Relaxed surfaces of Zr5RuSb3 (P63/mcm)

Miller indices refer to the conventional cell with roughly a = 8.7 Å, c = 5.9 Å. A slab's termination, or an adsorbate's site, needn't be the most stable one. Unless it was free, the lattice is the bulk crystal's, which may come from another functional.

A (10-10) slab (4 Ru, 12 Sb and 20 Zr atoms), relaxed in RPBE:
36
Lattice="5.9206 0 0 0 8.765 0 0 0 28.5752" pbc="T T F"
Sb 1.48 2.48 7.309
Sb 4.44 6.285 7.309
Zr 0 0 8.136
Zr 2.96 0 8.136
Zr 4.44 3.414 8.573
Zr 1.48 5.351 8.573
Zr 1.48 2.14 10.39
Zr 4.44 6.625 10.39
Sb 4.44 0.967 10.535
Ru 0 4.383 10.486
Ru 2.96 4.383 10.486
Sb 1.48 7.798 10.535
Zr 4.44 3.218 12.491
Zr 1.48 5.547 12.491
Zr 0 0 13.056
Zr 2.96 0 13.056
Sb 1.48 2.673 13.424
Sb 4.44 6.092 13.424
Sb 4.44 1.71 15.151
Sb 1.48 7.055 15.151
Zr 0 4.383 15.519
Zr 2.96 4.383 15.519
Zr 1.48 1.164 16.084
Zr 4.44 7.601 16.084
Sb 1.48 3.415 18.04
Sb 4.44 5.35 18.04
Ru 0 0 18.089
Ru 2.96 0 18.089
Zr 4.44 2.242 18.185
Zr 1.48 6.523 18.185
Zr 1.48 0.969 20.003
Zr 4.44 7.796 20.003
Zr 0 4.383 20.439
Zr 2.96 4.383 20.439
Sb 4.44 1.903 21.267
Sb 1.48 6.862 21.267

A (10-10) slab with CO added as an adsorbate (1 C, 1 O, 8 Ru, 24 Sb and 40 Zr atoms), relaxed in RPBE with the first 36 atoms held:
74
Lattice="5.9206 8.765 0 -5.9206 8.765 0 0 0 28.5752" pbc="T T F"
Sb 1.48 2.48 6.059
Sb -1.48 6.285 6.059
Sb 1.48 11.245 6.059
Sb -1.48 15.05 6.059
Zr 0 0 6.886
Zr -2.96 8.765 6.886
Zr 0 8.765 6.886
Zr 2.96 8.765 6.886
Zr -1.48 3.414 7.323
Zr 1.48 5.351 7.323
Zr -1.48 12.179 7.323
Zr 1.48 14.116 7.323
Zr -1.48 6.625 9.14
Zr 4.44 6.625 9.14
Zr -4.44 10.905 9.14
Zr 1.48 10.905 9.14
Ru -2.96 4.383 9.236
Ru 0 4.383 9.236
Ru 2.96 4.383 9.236
Ru 0 13.148 9.236
Sb -4.44 7.798 9.285
Sb 1.48 7.798 9.285
Sb -1.48 9.732 9.285
Sb 4.44 9.732 9.285
Zr -1.48 3.218 11.241
Zr 1.48 5.547 11.241
Zr -1.48 11.983 11.241
Zr 1.48 14.312 11.241
Zr 0 0 11.806
Zr -2.96 8.765 11.806
Zr 0 8.765 11.806
Zr 2.96 8.765 11.806
Sb 1.48 2.673 12.174
Sb -1.48 6.092 12.174
Sb 1.48 11.438 12.174
Sb -1.48 14.857 12.174
Sb 1.48 7.051 13.81
Sb -1.483 10.469 13.823
Sb 4.443 10.47 13.823
Sb -4.441 7.019 13.891
Zr -2.946 4.386 14.216
Zr 0.007 4.364 14.227
Zr -2.967 13.129 14.226
Zr -0.014 13.152 14.216
Zr -4.44 9.742 14.805
Zr -1.47 7.779 15.051
Zr 4.432 7.779 15.052
Zr 1.482 9.745 15.104
Zr 1.48 6.296 16.557
Zr -1.267 11.038 16.646
Zr 4.227 11.038 16.646
Sb 1.48 12.376 16.699
Sb 1.48 3.079 16.768
Sb -1.436 5.334 16.755
Sb -1.525 14.099 16.755
Zr -4.442 6.856 16.903
Ru -0.013 8.6 17.219
Ru 2.973 8.599 17.217
Ru 0.021 0.344 17.317
Ru -2.979 9.104 17.315
Zr 1.481 10.178 18.693
Zr -1.715 7.432 18.924
Zr 4.676 7.434 18.922
Zr 0.074 4.206 19.136
Zr -3.032 12.97 19.136
Zr -0.061 13.04 19.154
Zr 3.021 13.041 19.154
Sb 1.481 7.09 19.468
Zr -4.438 9.646 19.569
Sb -1.426 10.403 19.69
Sb 4.39 10.404 19.689
Sb -4.441 6.635 20.142
C 1.482 2.765 20.502
O 1.481 3.975 20.968

A (10-10) slab (8 Ru, 24 Sb and 40 Zr atoms), relaxed in RPBE with the first 36 atoms held:
72
Lattice="5.9206 8.765 0 -5.9206 8.765 0 0 0 28.5752" pbc="T T F"
Sb 1.48 2.48 6.059
Sb -1.48 6.285 6.059
Sb 1.48 11.245 6.059
Sb -1.48 15.05 6.059
Zr 0 0 6.886
Zr -2.96 8.765 6.886
Zr 0 8.765 6.886
Zr 2.96 8.765 6.886
Zr -1.48 3.414 7.323
Zr 1.48 5.351 7.323
Zr -1.48 12.179 7.323
Zr 1.48 14.116 7.323
Zr -1.48 6.625 9.14
Zr 4.44 6.625 9.14
Zr -4.44 10.905 9.14
Zr 1.48 10.905 9.14
Ru -2.96 4.383 9.236
Ru 0 4.383 9.236
Ru 2.96 4.383 9.236
Ru 0 13.148 9.236
Sb -4.44 7.798 9.285
Sb 1.48 7.798 9.285
Sb -1.48 9.732 9.285
Sb 4.44 9.732 9.285
Zr -1.48 3.218 11.241
Zr 1.48 5.547 11.241
Zr -1.48 11.983 11.241
Zr 1.48 14.312 11.241
Zr 0 0 11.806
Zr -2.96 8.765 11.806
Zr 0 8.765 11.806
Zr 2.96 8.765 11.806
Sb 1.48 2.673 12.174
Sb -1.48 6.092 12.174
Sb 1.48 11.438 12.174
Sb -1.48 14.857 12.174
Sb 1.48 7.051 13.822
Sb -1.483 10.473 13.844
Sb 4.444 10.473 13.845
Sb -4.44 7.014 13.876
Zr -2.944 4.384 14.223
Zr 0.008 4.364 14.233
Zr -2.968 13.129 14.234
Zr -0.016 13.15 14.223
Zr -4.44 9.758 14.777
Zr -1.476 7.749 14.975
Zr 4.436 7.749 14.97
Zr 1.481 9.756 15.131
Zr 1.478 6.301 16.596
Sb -1.456 5.373 16.737
Zr -1.256 11.041 16.702
Zr 4.218 11.037 16.707
Sb 1.48 12.36 16.709
Sb -1.506 14.142 16.737
Sb 1.48 3.102 16.791
Zr -4.441 6.797 16.902
Ru 0.011 0.248 17.172
Ru -0.004 8.607 17.188
Ru 2.964 8.603 17.188
Ru -2.972 9.018 17.174
Zr 1.483 10.157 18.729
Zr -1.716 7.537 18.908
Zr 4.677 7.54 18.913
Zr 0.041 4.359 19.084
Zr 2.919 4.358 19.082
Zr -2.906 4.352 19.155
Zr -4.442 9.694 19.242
Zr -0.054 13.119 19.153
Sb 1.481 7.071 19.577
Sb -1.525 10.569 19.797
Sb 4.486 10.573 19.806
Sb -4.439 6.751 20.12

A (10-10) slab (4 Ru, 12 Sb and 20 Zr atoms), relaxed in r2SCAN:
36
Lattice="5.872 0 0 0 8.6881 0 0 0 28.4571" pbc="T T F"
Sb 1.468 2.463 7.329
Sb 4.404 6.225 7.329
Zr 0 0 8.123
Zr 2.936 0 8.123
Zr 4.404 3.377 8.566
Zr 1.468 5.311 8.566
Zr 1.468 2.127 10.377
Zr 4.404 6.561 10.377
Sb 4.404 0.959 10.505
Ru 0 4.344 10.456
Ru 2.936 4.344 10.456
Sb 1.468 7.729 10.505
Zr 4.404 3.197 12.44
Zr 1.468 5.491 12.44
Zr 0 0 13.003
Zr 2.936 0 13.003
Sb 1.468 2.649 13.378
Sb 4.404 6.039 13.378
Sb 4.404 1.695 15.079
Sb 1.468 6.993 15.079
Zr 0 4.344 15.454
Zr 2.936 4.344 15.454
Zr 1.468 1.147 16.018
Zr 4.404 7.541 16.018
Ru 0 0 18.001
Ru 2.936 0 18.001
Sb 1.468 3.385 17.952
Sb 4.404 5.303 17.952
Zr 4.404 2.217 18.08
Zr 1.468 6.471 18.08
Zr 1.468 0.967 19.891
Zr 4.404 7.721 19.891
Zr 0 4.344 20.334
Zr 2.936 4.344 20.334
Sb 4.404 1.881 21.128
Sb 1.468 6.807 21.128

A (11-20) slab (6 Ru, 18 Sb and 30 Zr atoms), relaxed in r2SCAN:
54
Lattice="5.872 0 0 0 15.0482 0 0 0 28.1122" pbc="T T F"
Zr 4.404 0 7.703
Sb 4.404 3.105 7.976
Sb 4.404 11.943 7.976
Zr 1.468 2.127 8.758
Sb 4.404 7.524 8.813
Zr 1.468 12.921 8.758
Ru 0.039 0 9.552
Ru 2.897 0 9.552
Zr 2.953 4.995 9.805
Zr 5.855 4.995 9.805
Zr 2.953 10.053 9.805
Zr 5.855 10.053 9.805
Sb 1.468 7.524 10.446
Zr 4.404 1.927 10.824
Zr 4.404 13.121 10.824
Sb 1.468 2.963 11.476
Sb 1.468 12.085 11.476
Zr 1.468 0 11.855
Zr 4.404 7.524 11.87
Sb 4.404 4.547 12.384
Sb 4.404 10.501 12.384
Zr 1.468 5.644 12.904
Zr 1.468 9.404 12.904
Sb 4.404 0 13.138
Zr 0 2.49 14.056
Zr 2.936 2.49 14.056
Ru 0 7.524 14.056
Ru 2.936 7.524 14.056
Zr 0 12.558 14.056
Zr 2.936 12.558 14.056
Sb 1.468 0 14.974
Zr 4.404 5.644 15.208
Zr 4.404 9.404 15.208
Sb 1.468 4.547 15.728
Sb 1.468 10.501 15.728
Zr 1.468 7.524 16.243
Zr 4.404 0 16.258
Sb 4.404 2.963 16.636
Sb 4.404 12.085 16.636
Zr 1.468 1.927 17.288
Zr 1.468 13.121 17.288
Sb 4.404 7.524 17.666
Zr 0.017 4.995 18.307
Zr 2.919 4.995 18.307
Zr 0.017 10.053 18.307
Zr 2.919 10.053 18.307
Ru 2.975 0 18.56
Ru 5.833 0 18.56
Sb 1.468 7.524 19.299
Zr 4.404 2.127 19.354
Zr 4.404 12.921 19.354
Sb 1.468 3.105 20.136
Sb 1.468 11.943 20.136
Zr 1.468 0 20.409

A (21-30) slab (8 Ru, 24 Sb and 40 Zr atoms), relaxed in r2SCAN with the first 32 atoms held:
72
Lattice="5.872 0 0 0 22.9865 0 0 0 28.0165" pbc="T T F"
Zr 0 6.568 11.638
Zr 2.936 6.568 11.638
Zr 1.468 16.837 11.915
Zr 1.468 22.538 11.862
Sb 1.468 13.83 11.985
Sb 1.468 9.204 12.066
Ru 0 1.642 12.586
Ru 2.936 1.642 12.586
Sb 4.404 17.066 13.106
Sb 4.404 12.441 13.188
Zr 4.404 3.732 13.31
Zr 4.404 9.433 13.258
Zr 0 19.703 13.534
Zr 2.936 19.703 13.534
Sb 1.468 4.879 13.708
Zr 1.468 11.523 13.982
Zr 4.404 22.956 14.034
Sb 4.404 6.615 14.309
Zr 0 14.777 14.482
Zr 2.936 14.777 14.482
Zr 1.468 7.761 14.706
Zr 1.468 2.06 14.758
Sb 1.468 22.039 14.829
Sb 1.468 17.413 14.91
Ru 0 9.851 15.43
Ru 2.936 9.851 15.43
Sb 4.404 2.289 15.95
Sb 4.404 20.65 16.032
Zr 4.404 17.643 16.102
Zr 4.404 11.942 16.154
Zr 0 4.926 16.378
Zr 2.936 4.926 16.378
Sb 4.404 19.195 7.438
Zr 4.404 16.105 7.779
Zr 1.468 18.227 8.49
Sb 4.404 13.046 8.624
Zr 0.01 21.302 8.97
Zr 2.926 21.302 8.97
Sb 1.468 0.898 9.067
Zr 1.468 14.084 9.135
Ru 0.042 16.323 9.622
Ru 2.894 16.323 9.622
Sb 4.404 8.826 10.225
Sb 4.404 4.35 10.293
Zr 4.404 1.295 10.477
Zr 4.404 18.503 10.458
Zr 2.954 11.475 10.756
Zr 5.854 11.475 10.756
Sb 1.468 19.64 10.952
Zr 1.468 3.226 11.119
Zr 4.404 14.713 11.222
Sb 4.404 21.392 11.514
Sb 1.468 13.088 16.502
Zr 1.468 19.767 16.795
Zr 4.404 8.267 16.897
Sb 4.404 14.839 17.064
Zr 0.018 0.019 17.261
Zr 2.918 0.019 17.261
Zr 1.468 10.198 17.54
Zr 1.468 15.977 17.559
Sb 1.468 7.143 17.724
Sb 1.468 2.667 17.791
Ru 2.978 18.156 18.394
Ru 5.83 18.156 18.394
Sb 4.404 10.595 18.949
Zr 4.404 20.396 18.882
Zr 2.946 13.178 19.046
Zr 5.862 13.178 19.046
Sb 1.468 21.434 19.392
Zr 4.404 16.252 19.526
Zr 1.468 18.375 20.237
Sb 1.468 15.285 20.578

A (0001) slab (8 Ru, 24 Sb and 40 Zr atoms), relaxed in r2SCAN:
72
Lattice="8.6881 0 0 0 15.0482 0 0 0 26.7439" pbc="T T F"
Zr 4.365 2.512 7.689
Zr 4.365 12.536 7.689
Ru 4.424 7.524 7.757
Sb 3.35 0 8.65
Sb 2.593 4.535 8.642
Sb 2.593 10.513 8.642
Sb 6.987 2.962 8.755
Sb 7.822 7.524 8.837
Sb 6.987 12.087 8.755
Zr 6.395 0 9.168
Zr 1.124 1.945 9.2
Zr 5.402 5.678 9.157
Zr 2.319 7.524 9.16
Zr 5.402 9.37 9.157
Zr 1.124 13.103 9.2
Zr 0.017 5 10.284
Zr 0.017 10.048 10.284
Ru 8.649 0 10.35
Zr 4.365 2.492 10.458
Zr 4.365 12.556 10.458
Ru 4.411 7.524 10.683
Zr 7.605 1.997 11.812
Zr 6.742 7.524 11.85
Zr 7.605 13.051 11.812
Sb 5.211 0 11.92
Sb 1.736 3.025 11.867
Sb 6.081 4.587 11.919
Sb 0.988 7.524 11.869
Sb 6.081 10.462 11.919
Sb 1.736 12.024 11.867
Zr 2.07 0 11.979
Zr 3.234 5.601 12.037
Zr 3.234 9.447 12.037
Ru 8.504 0 13.289
Zr 8.686 5.024 13.333
Zr 8.686 10.025 13.333
Zr 4.346 2.5 13.41
Zr 4.346 12.548 13.41
Ru 4.528 7.524 13.454
Zr 1.11 1.923 14.707
Zr 1.11 13.125 14.707
Sb 6.951 2.938 14.825
Zr 2.274 7.524 14.765
Sb 7.821 7.524 14.824
Sb 6.951 12.111 14.825
Sb 3.356 0 14.875
Zr 6.29 0 14.894
Sb 2.608 4.5 14.877
Zr 5.427 5.527 14.932
Zr 5.427 9.521 14.932
Sb 2.608 10.549 14.877
Ru 8.621 0 16.061
Zr 8.667 5.032 16.285
Zr 8.667 10.016 16.285
Ru 4.383 7.524 16.394
Zr 4.327 2.524 16.46
Zr 4.327 12.524 16.46
Zr 3.22 5.579 17.544
Zr 3.22 9.469 17.544
Zr 2.025 0 17.584
Zr 7.63 1.846 17.587
Zr 6.637 7.524 17.576
Zr 7.63 13.202 17.587
Sb 5.21 0 17.907
Sb 6.045 4.562 17.989
Sb 6.045 10.486 17.989
Sb 1.752 2.989 18.102
Sb 0.994 7.524 18.094
Sb 1.752 12.059 18.102
Ru 8.608 0 18.987
Zr 8.667 5.012 19.054
Zr 8.667 10.036 19.054
